Relaxed crystal structures

Rb2NaLuF6 (Fm-3m), relaxed in PBE:
{"group": "Fm-3m", "cell": {"a": 8.948}, "sites": [["Rb", "8c", 0.25, 0.25, 0.25], ["Na", "4a", 0, 0, 0], ["Lu", "4b", 0.5, 0.5, 0.5], ["F", "24e", 0.2601, 0, 0]]}

Rb2NaScF6 (Fm-3m), relaxed in PBE:
{"group": "Fm-3m", "cell": {"a": 8.748}, "sites": [["Rb", "8c", 0.25, 0.25, 0.25], ["Na", "4a", 0, 0, 0], ["Sc", "4b", 0.5, 0.5, 0.5], ["F", "24e", 0.2672, 0, 0]]}

Rb2CaMgF6 (Fm-3m), relaxed in PBE:
{"group": "Fm-3m", "cell": {"a": 8.619}, "sites": [["Rb", "8c", 0.25, 0.25, 0.25], ["Ca", "4a", 0, 0, 0], ["Mg", "4b", 0.5, 0.5, 0.5], ["F", "24e", 0.2633, 0, 0]]}

Rb2LiAlF6 (R-3m), no spin, relaxed in PBE:
{"group": "R-3m", "cell": {"a": 5.906, "c": 28.53}, "sites": [["Rb", "6c", 0, 0, 0.1278], ["Rb", "6c", 0, 0, 0.282], ["Li", "6c", 0, 0, 0.4039], ["Al", "3a", 0, 0, 0], ["Al", "3b", 0, 0, 0.5], ["F", "18h", 0.1425, 0.8575, 0.4611], ["F", "18h", 0.1836, 0.8164, 0.6297]]}
